Relaxed surfaces of CsNiV3O9 (P-6c2)

Miller indices refer to the conventional cell with roughly a = 7.2 Å, c = 10.2 Å. A slab's termination, or an adsorbate's site, needn't be the most stable one. Unless it was free, the lattice is the bulk crystal's, which may come from another functional.

A (10-12) slab (6 Cs, 6 Ni, 54 O and 18 V atoms, net moment 12 μB), relaxed in r2SCAN with the first 30 atoms held:
84
Lattice="7.229 0 0 0 16.0599 0 0 0 29.2991" pbc="T T F"
O 0.874 0.135 12.448
O 2.741 8.165 12.448
O 5.245 7.144 13.268
O 5.599 15.174 13.268
V 3.146 4.416 13.727
V 0.468 12.446 13.727
O 4.819 3.907 14.136
O 6.025 11.937 14.136
O 2.858 5.964 14.216
Ni 3.615 7.82 14.218
O 0.756 13.994 14.216
Ni 0 15.85 14.218
O 6.355 1.593 14.263
O 4.488 9.623 14.263
O 1.996 3.347 14.586
O 1.619 11.377 14.586
O 1.63 0.572 15.083
O 1.984 8.602 15.083
V 5.431 2.595 15.19
V 5.412 10.625 15.19
Cs 0 6.193 15.525
Cs 3.615 14.223 15.525
V 2.266 1.963 15.698
V 1.348 9.993 15.698
O 4.029 1.721 15.892
O 6.815 9.751 15.892
O 4.371 7.422 16.031
O 6.473 15.452 16.031
O 6.355 3.284 16.368
O 4.488 11.314 16.368
O 4.295 1.031 8.287
O 6.549 9.061 8.287
V 4.002 1.473 9.777
V 6.842 9.503 9.777
O 4.24 3.148 9.919
O 6.604 11.178 9.919
O 2.336 0.94 10.27
O 2.635 6.448 10.305
O 1.278 8.97 10.27
O 0.979 14.478 10.305
Ni 3.682 4.868 10.481
Ni 7.162 12.898 10.481
O 5.137 0.586 10.903
O 5.293 5.752 10.929
O 5.707 8.616 10.903
O 5.551 13.782 10.929
V 1.816 7.576 11.223
V 1.799 15.606 11.223
Cs 7.138 3.043 11.582
Cs 3.705 11.073 11.582
V 5.9 7.074 11.763
V 4.944 15.104 11.763
O 0.407 6.76 11.967
O 3.207 14.79 11.967
O 2.854 4.255 12.093
O 0.76 12.285 12.093
O 1.628 2.258 17.186
O 1.987 10.288 17.186
V 4.053 7.479 17.656
V 6.79 15.509 17.656
O 2.407 6.9 17.926
O 1.207 14.93 17.926
Ni 7.158 2.896 18.081
Ni 3.685 10.926 18.081
O 6.603 1.007 18.247
O 4.24 9.037 18.247
O 0.775 4.631 18.282
O 2.84 12.661 18.282
O 5.206 6.409 18.459
O 5.637 14.439 18.459
V 1.824 5.64 19.107
V 1.79 13.67 19.107
O 5.697 3.529 19.194
O 5.147 11.559 19.194
V 4.992 5 19.64
V 5.851 13.03 19.64
Cs 3.782 1.14 19.65
O 3.217 4.708 19.713
Cs 7.061 9.17 19.65
O 0.398 12.738 19.713
O 1.056 6.441 20.27
O 2.559 14.471 20.27
O 5.501 5.436 21.078
O 5.342 13.466 21.078

A (10-10) slab (4 Cs, 4 Ni, 36 O and 12 V atoms, net moment 8 μB), relaxed in r2SCAN with the first 26 atoms held:
56
Lattice="7.229 0 0 0 10.0571 0 0 0 27.4552" pbc="T T F"
V 5.431 2.514 11.426
V 1.798 7.543 11.426
O 6.355 1.164 11.627
O 6.355 3.865 11.627
O 0.874 6.192 11.627
O 0.874 8.893 11.627
V 2.266 2.514 12.237
V 4.963 7.543 12.237
O 4.029 2.514 12.548
O 3.2 7.543 12.548
O 1.63 1.164 12.937
O 1.63 3.865 12.937
O 5.599 6.192 12.937
O 5.599 8.893 12.937
Ni 0 0 13.005
Ni 0 5.029 13.005
O 6.473 1.164 14.451
O 6.473 3.865 14.451
O 0.756 6.192 14.451
O 0.756 8.893 14.451
Cs 3.615 0 15.092
Cs 3.615 5.029 15.092
V 6.761 2.514 15.351
V 0.468 7.543 15.351
O 1.204 2.514 16.005
O 6.025 7.543 16.005
O 2.706 1.206 8.214
O 2.706 3.822 8.214
O 4.523 6.235 8.214
O 4.523 8.851 8.214
Cs 0 0 8.895
Cs 0 5.029 8.895
V 3.085 2.514 9.078
V 4.144 7.543 9.078
O 4.828 2.514 9.778
O 2.401 7.543 9.778
O 1.944 2.514 10.53
O 5.285 7.543 10.53
O 5.6 2.514 16.795
O 1.629 7.543 16.795
V 1.685 2.514 17.685
V 5.544 7.543 17.685
O 2.609 1.157 17.906
O 2.609 3.872 17.906
O 4.62 6.185 17.906
O 4.62 8.9 17.906
V 5.771 2.514 18.551
V 1.458 7.543 18.551
O 0.312 2.514 18.806
O 6.917 7.543 18.806
Ni 3.615 0 18.982
Ni 3.615 5.029 18.982
O 5.077 1.173 19.255
O 5.077 3.855 19.255
O 2.152 6.202 19.255
O 2.152 8.884 19.255

A (10-11) slab (4 Cs, 4 Ni, 36 O and 12 V atoms, net moment 8 μB), relaxed in r2SCAN with the first 24 atoms held:
56
Lattice="7.229 0 0 3.6145 11.8465 0 0 0 29.8094" pbc="T T F"
O 8.103 3.867 12.535
O 3.2 2.234 12.603
O 4.819 7.984 12.88
Cs 7.229 10.601 13.434
O 0.756 0.082 13.505
O 9.225 7.605 13.49
O 5.599 3.174 13.647
O 6.355 5.843 13.765
Ni 7.229 4.127 14.32
V 5.431 7.095 14.308
O 0.756 2.374 14.932
O 1.63 5.151 14.877
V 0.468 0.752 14.983
V 2.266 6.667 14.997
O 6.355 8.136 15.192
O 4.029 6.503 15.261
O 6.025 0.407 15.538
O 1.619 0.027 16.147
Cs 3.615 3.024 16.091
O 6.473 4.351 16.162
O 8.859 7.443 16.305
O 8.103 10.112 16.422
Ni 7.229 8.396 16.977
V 9.027 11.364 16.966
O 4.246 2.757 8.293
O 4.517 5.267 9.032
V 4.074 3.783 9.5
O 2.351 3.679 10.263
Cs 7.182 5.925 10.419
O 5.235 3.344 10.902
O 2.861 7.584 10.889
O 0.9 1.439 11.157
V 1.775 2.798 11.634
Ni 10.734 11.823 11.816
O 10.168 9.99 12.059
O 5.49 0.829 12.174
V 4.941 2.421 12.326
V 3.143 8.324 12.273
V 6.642 5.084 17.635
O 6.41 6.748 17.621
O 5.69 9.443 17.622
V 4.999 10.944 17.682
O 4.538 0.549 17.922
O 10.442 10.747 17.859
O 8.286 4.858 18.233
O 5.422 4.371 18.707
O 2.43 2.541 18.799
Cs 3.62 7.021 18.928
O 5.664 11.724 18.973
Ni 3.485 1.116 19.398
V 1.559 3.761 19.568
V 5.617 3.49 20.322
O 7.363 3.094 20.382
O 4.671 2.084 20.454
O 2.51 4.627 20.526
O 5.291 4.508 21.493

A (20-21) slab (8 Cs, 8 Ni, 72 O and 24 V atoms, net moment 15.9 μB), relaxed in r2SCAN with the first 70 atoms held:
112
Lattice="7.229 0 0 3.6145 21.0659 0 0 0 32.1759" pbc="T T F"
Ni 7.229 2.321 12.441
V 4.083 15.487 12.44
V 4.963 4.949 12.456
O 5.599 3.452 12.722
O 10.087 19.267 12.673
O 3.2 4.857 12.752
Cs 7.229 17.965 12.939
O 6.355 8.643 12.966
O 9.639 15.293 13.064
V 5.431 9.992 13.175
O 6.473 0.78 13.476
O 5.599 6.031 13.525
O 5.233 15.08 13.749
O 6.355 11.221 13.768
Ni 7.229 7.122 13.936
V 10.375 20.289 13.934
V 2.266 9.751 13.95
O 0.756 3.002 14.168
O 1.63 8.253 14.217
O 4.029 9.658 14.247
Cs 3.615 1.7 14.434
O 8.103 13.444 14.46
O 4.819 20.094 14.558
V 9.027 14.793 14.67
O 7.985 5.581 14.97
O 8.859 10.832 15.019
O 9.225 19.881 15.244
O 8.103 16.023 15.263
V 7.697 4.024 15.429
Ni 7.229 11.923 15.43
V 4.963 14.552 15.445
O 6.473 7.804 15.662
O 5.599 13.055 15.711
O 3.2 14.46 15.741
Cs 3.615 6.502 15.928
O 6.355 18.245 15.955
O 6.025 3.83 16.053
V 5.431 19.594 16.164
O 6.473 10.382 16.465
O 5.599 15.633 16.514
O 1.619 3.616 16.738
O 6.355 20.824 16.757
V 6.761 8.825 16.923
Ni 7.229 16.725 16.925
V 9.495 19.353 16.939
O 7.985 12.605 17.156
O 8.859 17.856 17.206
O 4.029 19.261 17.235
O 4.488 1.981 17.449
Cs 3.615 11.303 17.423
O 8.433 8.631 17.547
V 5.412 3.33 17.659
O 7.985 15.184 17.959
O 8.859 20.435 18.008
O 5.61 8.418 18.233
O 4.488 4.56 18.252
Ni 3.615 0.46 18.419
V 1.348 3.089 18.433
V 7.697 13.627 18.417
O 1.984 1.592 18.7
O 6.815 2.997 18.73
O 6.473 17.406 18.651
O 2.741 6.782 18.944
Cs 3.615 16.104 18.917
O 6.025 13.432 19.042
V 1.817 8.131 19.153
O 1.984 4.17 19.503
O 6.473 19.985 19.454
O 2.741 9.361 19.746
O 8.848 13.219 19.727
O 4.554 6.504 8.333
O 4.217 3.923 8.708
V 4.078 5.37 9.374
Cs 7.117 7.882 9.805
O 2.598 11.575 9.98
O 2.35 5.578 10.125
O 2.878 8.951 10.09
O 5.234 5.484 10.84
V 3.089 10.339 10.893
O 4.405 14.457 11.231
Cs 7.233 12.978 11.393
O 1.081 3.446 11.457
V 1.789 4.996 11.642
O 4.816 10.491 11.606
O 4.482 16.999 11.986
O 7.996 6.127 12.278
O 1.945 10.312 12.339
Ni 3.572 5.308 19.689
V 5.825 7.876 19.92
V 6.696 18.407 19.928
O 7.612 7.787 20.147
O 5.091 6.402 20.209
O 8.355 18.302 20.533
Cs 3.658 20.563 20.602
O 4.598 11.771 20.679
V 5.618 13.083 20.726
O 5.173 8.998 20.956
Ni 3.687 10.201 21.133
O 5.46 18.008 21.144
O 4.845 14.413 21.334
V 8.775 12.677 21.434
O 2.107 11.12 21.654
O 7.016 12.729 21.753
O 9.701 16.251 21.764
V 8.845 17.651 22.137
O 2.401 13.655 22.447
Ni 3.662 15.111 22.646
O 9.802 18.759 22.796
V 5.667 17.666 22.944
O 7.409 17.277 23.105
O 4.709 16.384 23.512
O 5.371 19.004 23.749

A (11-20) slab (6 Cs, 6 Ni, 54 O and 18 V atoms, net moment 12 μB), relaxed in r2SCAN:
84
Lattice="10.0571 0 0 0 12.521 0 0 0 29.0903" pbc="T T F"
O 6.247 7.043 8.2
O 8.838 7.043 8.2
O 1.215 8.279 8.966
O 3.813 8.279 8.966
V 7.543 6.797 9.095
O 2.514 5.647 9.367
V 2.514 7.514 9.528
O 7.543 5.074 9.9
O 1.159 3.352 10.255
O 3.869 3.352 10.255
V 2.514 4.326 10.464
O 7.543 7.992 10.594
Cs 5.066 10.062 10.791
Cs 10.02 10.062 10.791
Ni 0.024 2.273 11.267
Ni 5.004 2.273 11.267
O 2.514 7.859 11.354
V 7.543 4.523 11.5
O 6.175 0.743 11.554
O 8.911 0.743 11.554
O 6.183 3.602 11.847
O 8.902 3.602 11.847
O 2.514 5.038 12.114
V 7.543 7.655 12.296
V 7.543 0.509 12.489
O 7.543 5.886 12.637
V 2.514 6.753 12.708
O 1.147 1.962 12.775
O 3.882 1.962 12.775
O 6.179 8.358 12.933
O 8.907 8.358 12.933
O 2.514 12.105 13.09
O 7.543 11.392 13.162
V 2.514 1.302 13.437
O 1.163 6.986 13.64
O 3.866 6.986 13.64
O 7.543 1.601 13.892
O 1.177 9.833 13.851
O 3.852 9.833 13.851
V 2.514 10.699 14.221
Cs 0 4.385 14.545
Cs 5.029 4.385 14.545
Ni 0 8.341 14.545
Ni 5.029 8.341 14.545
V 7.543 10.699 14.869
O 2.514 1.601 15.198
O 6.205 9.833 15.239
O 8.881 9.833 15.239
O 6.191 6.986 15.45
O 8.894 6.986 15.45
V 7.543 1.302 15.653
O 2.514 11.392 15.929
O 7.543 12.105 16
O 1.151 8.358 16.158
O 3.878 8.358 16.158
O 6.175 1.962 16.315
O 8.91 1.962 16.315
V 7.543 6.753 16.382
O 2.514 5.886 16.453
V 2.514 0.509 16.601
V 2.514 7.655 16.794
O 7.543 5.038 16.976
O 1.155 3.602 17.244
O 3.874 3.602 17.244
O 1.146 0.743 17.537
O 3.882 0.743 17.537
V 2.514 4.523 17.59
O 7.543 7.859 17.736
Ni 5.053 2.273 17.823
Ni 10.033 2.273 17.823
Cs 0.037 10.062 18.299
Cs 4.991 10.062 18.299
O 2.514 7.992 18.496
V 7.543 4.326 18.626
O 6.188 3.352 18.835
O 8.898 3.352 18.835
O 2.514 5.074 19.19
V 7.543 7.514 19.562
O 7.543 5.647 19.723
V 2.514 6.797 19.995
O 6.244 8.279 20.125
O 8.842 8.279 20.125
O 1.219 7.043 20.89
O 3.81 7.043 20.89

A (20-23) slab (10 Cs, 10 Ni, 90 O and 30 V atoms, net moment 20 μB), relaxed in r2SCAN with the first 88 atoms held:
140
Lattice="7.229 0 0 3.6145 27.5195 0 0 0 31.9883" pbc="T T F"
Cs 7.229 24.074 12.44
O 0.874 1.744 12.545
O 6.025 13.665 12.535
V 5.431 20.465 12.621
O 8.859 18.447 12.803
O 4.371 25.362 12.766
O 4.488 11.393 12.99
O 8.848 13.175 13.06
V 3.146 6.163 13.202
Ni 3.615 9.602 13.203
V 9.495 19.911 13.214
O 4.029 19.699 13.441
O 5.599 0.849 13.503
O 2.858 7.764 13.465
Cs 3.615 16.126 13.584
O 4.819 5.717 13.679
O 6.355 21.315 13.689
V 5.412 12.517 13.765
O 1.984 10.499 13.947
O 6.473 17.414 13.91
O 6.355 3.445 14.134
O 1.996 5.227 14.204
Ni 7.229 1.654 14.347
V 4.083 25.734 14.345
V 8.577 11.963 14.358
O 6.815 11.751 14.585
O 8.859 20.421 14.647
O 4.371 27.336 14.609
Cs 7.229 8.178 14.728
O 4.488 13.367 14.833
O 9.639 25.288 14.823
V 5.431 4.569 14.909
O 1.63 2.551 15.091
O 4.371 9.466 15.054
O 8.103 23.016 15.278
O 5.233 24.799 15.348
V 2.266 4.015 15.502
V 6.761 17.786 15.489
Ni 7.229 21.225 15.491
O 4.029 3.803 15.729
O 1.984 12.473 15.791
O 6.473 19.388 15.753
Cs 3.615 0.23 15.872
O 6.355 5.419 15.977
O 8.433 17.34 15.967
V 9.027 24.14 16.053
O 6.473 1.518 16.198
O 5.599 22.122 16.235
O 2.741 15.068 16.422
O 5.61 16.85 16.492
V 4.083 9.838 16.633
Ni 3.615 13.277 16.635
V 4.963 23.587 16.646
O 1.63 4.525 16.935
O 4.371 11.44 16.897
O 3.2 23.375 16.873
Cs 3.615 19.801 17.016
O 2.41 9.392 17.111
O 8.103 24.99 17.121
V 9.046 16.192 17.197
O 7.985 21.089 17.342
O 5.245 14.174 17.379
O 8.103 7.12 17.566
O 5.233 8.902 17.636
V 6.761 1.89 17.777
Ni 7.229 5.329 17.778
V 5.881 15.639 17.79
O 6.473 3.492 18.041
O 7.643 15.427 18.016
O 5.599 24.096 18.079
Cs 7.229 11.853 18.16
O 1.204 1.444 18.255
V 1.798 8.244 18.341
O 2.741 17.042 18.265
O 5.599 6.226 18.523
O 2.858 13.141 18.486
O 6.355 26.692 18.71
O 5.61 0.954 18.78
V 4.963 7.691 18.934
V 7.697 21.462 18.921
Ni 7.229 24.901 18.922
O 3.2 7.479 19.16
O 5.245 16.148 19.222
O 7.985 23.063 19.185
Cs 3.615 3.905 19.304
O 8.103 9.094 19.409
O 6.025 21.016 19.399
V 1.817 0.296 19.484
O 4.264 1.645 8.163
O 2.966 21.589 9.39
O 4.49 3.891 9.514
V 4.062 2.328 9.589
O 2.336 2.024 10.27
O 7.892 13.652 10.49
O 4.501 27.164 10.717
O 5.21 1.569 10.852
Cs 7.196 4.148 10.889
V 3.184 22.088 10.875
O 10.191 23.763 10.941
Ni 3.493 25.604 11.095
V 1.765 0.882 11.445
O 4.853 21.634 11.442
O 9.081 26.378 11.594
O 2.865 5.829 11.664
O 6.291 19.229 11.873
V 7.688 14.121 11.987
O 9.281 21.175 11.998
V 4.914 0.38 12.07
O 7.878 15.809 12.071
Ni 7.276 17.625 12.216
O 3.164 0.174 12.328
O 4.498 18.685 19.818
O 8.851 20.526 19.887
O 8.683 25.748 19.907
Ni 3.548 17.017 19.99
V 2.993 13.612 20.075
V 9.467 27.238 20.137
O 4.019 26.973 20.21
O 5.685 8.163 20.336
O 2.732 15.239 20.299
O 2.692 1.181 20.511
O 5.966 10.854 20.644
O 4.636 13.303 20.642
V 5.469 19.796 20.614
Cs 3.478 23.342 20.613
Ni 7.065 9.376 20.989
O 1.768 12.719 20.998
O 9.459 17.859 21.124
O 6.877 18.933 21.303
V 8.634 19.331 21.277
O 5.402 0.354 21.518
V 5.152 11.926 21.676
O 4.618 20.606 21.71
Cs 7.262 15.544 21.782
O 8.259 10.106 22.195
O 3.719 11.127 22.353
V 1.971 11.518 22.384
O 9.007 20.033 22.651
O 6.144 12.524 22.777
O 1.653 12.234 23.76

A (21-30) slab (10 Cs, 10 Ni, 90 O and 30 V atoms, net moment 19.7 μB), relaxed in r2SCAN with the first 76 atoms held:
140
Lattice="10.0571 0 0 0 19.1262 0 0 0 31.2275" pbc="T T F"
O 2.514 12.737 12.42
O 7.543 19.112 12.421
Cs 0 5.465 12.593
Cs 5.029 5.465 12.593
O 6.192 16.019 12.582
O 8.893 16.019 12.582
O 7.543 2.888 12.667
O 7.543 13.52 12.691
V 2.514 14.504 12.703
O 6.192 8.375 12.923
O 8.893 8.375 12.923
O 1.164 17.671 13.154
O 3.865 17.671 13.154
V 2.514 18.609 13.267
O 1.164 9.805 13.418
O 3.865 9.805 13.418
O 2.514 3.045 13.48
O 1.164 14.876 13.572
O 3.865 14.876 13.572
V 7.543 8.352 13.867
O 2.514 7.443 14.244
V 2.514 9.238 14.174
Ni 0 16.394 14.17
Ni 5.029 16.394 14.17
V 7.543 18.786 14.187
V 7.543 2.917 14.456
O 6.192 17.957 14.64
O 8.893 17.957 14.64
O 2.514 0.441 14.786
O 7.543 6.817 14.787
O 6.192 3.724 14.948
O 8.893 3.724 14.948
O 7.543 9.719 15.033
Cs 0 12.295 14.959
Cs 5.029 12.295 14.959
O 7.543 1.224 15.057
V 2.514 2.208 15.07
O 6.192 15.206 15.289
O 8.893 15.206 15.289
O 1.164 5.375 15.52
O 3.865 5.375 15.52
V 2.514 6.314 15.633
O 2.514 9.876 15.847
O 1.164 16.635 15.784
O 3.865 16.635 15.784
O 1.164 2.58 15.939
O 3.865 2.58 15.939
V 7.543 15.183 16.234
Ni 0 4.098 16.536
Ni 5.029 4.098 16.536
V 2.514 16.069 16.54
V 7.543 6.491 16.553
O 2.514 14.274 16.611
V 7.543 9.747 16.823
O 6.192 5.661 17.006
O 8.893 5.661 17.006
O 2.514 7.272 17.152
O 7.543 13.648 17.153
Cs 0 0 17.325
Cs 5.029 0 17.325
O 6.192 10.555 17.315
O 8.893 10.555 17.315
O 7.543 8.055 17.423
V 2.514 9.039 17.436
O 7.543 16.55 17.399
O 6.192 2.91 17.655
O 8.893 2.91 17.655
O 1.164 12.206 17.887
O 3.865 12.206 17.887
V 2.514 13.145 17.999
O 1.164 4.34 18.15
O 3.865 4.34 18.15
O 2.514 16.707 18.213
O 1.164 9.411 18.305
O 3.865 9.411 18.305
V 7.543 2.888 18.6
O 6.249 13.77 8.14
O 8.837 13.77 8.14
O 1.211 15.417 8.773
O 3.818 15.417 8.773
V 7.543 13.76 9.077
V 2.514 14.761 9.449
O 2.514 12.857 9.634
O 7.543 12.196 10.176
O 7.543 15.197 10.304
Cs 0.01 17.785 10.286
Cs 5.019 17.785 10.286
O 6.23 1.442 10.47
O 8.856 1.442 10.47
O 1.147 10.732 10.835
O 3.882 10.732 10.835
V 2.514 11.738 10.911
O 1.201 3.165 11.1
O 3.827 3.165 11.1
O 2.514 15.359 11.192
V 7.543 1.499 11.411
V 2.514 2.479 11.759
O 2.514 0.603 11.894
V 7.543 12.005 11.856
Ni 5.043 9.809 11.967
Ni 10.043 9.809 11.967
V 7.543 15.242 12.041
O 6.193 11.17 12.428
O 8.893 11.17 12.428
Ni 0.03 10.969 18.68
Ni 4.999 10.969 18.68
O 2.514 1.988 18.915
V 2.514 3.781 18.919
V 7.543 13.166 18.892
V 7.543 16.412 19.152
O 6.193 12.29 19.348
O 8.892 12.29 19.348
O 2.514 14.13 19.455
O 7.543 1.333 19.558
O 7.543 4.237 19.732
O 7.543 14.711 19.727
O 6.189 17.185 19.68
O 8.896 17.185 19.68
V 2.514 15.925 19.828
Cs 0.065 6.395 19.897
Cs 4.964 6.395 19.897
O 1.15 19.076 20.152
O 3.879 19.076 20.152
V 2.514 0.908 20.312
O 2.514 4.48 20.516
O 1.183 16.359 20.704
O 3.846 16.359 20.704
Ni 0 17.873 20.991
Ni 5.029 17.873 20.991
V 7.543 0.931 21.311
V 7.543 4.225 21.589
O 6.186 0.024 21.718
O 8.899 0.024 21.718
O 2.514 1.776 21.771
O 6.244 5.081 22.013
O 8.842 5.081 22.013
O 7.543 2.445 22.132
V 2.514 3.618 22.221
O 1.218 4.049 23.046
O 3.81 4.049 23.046
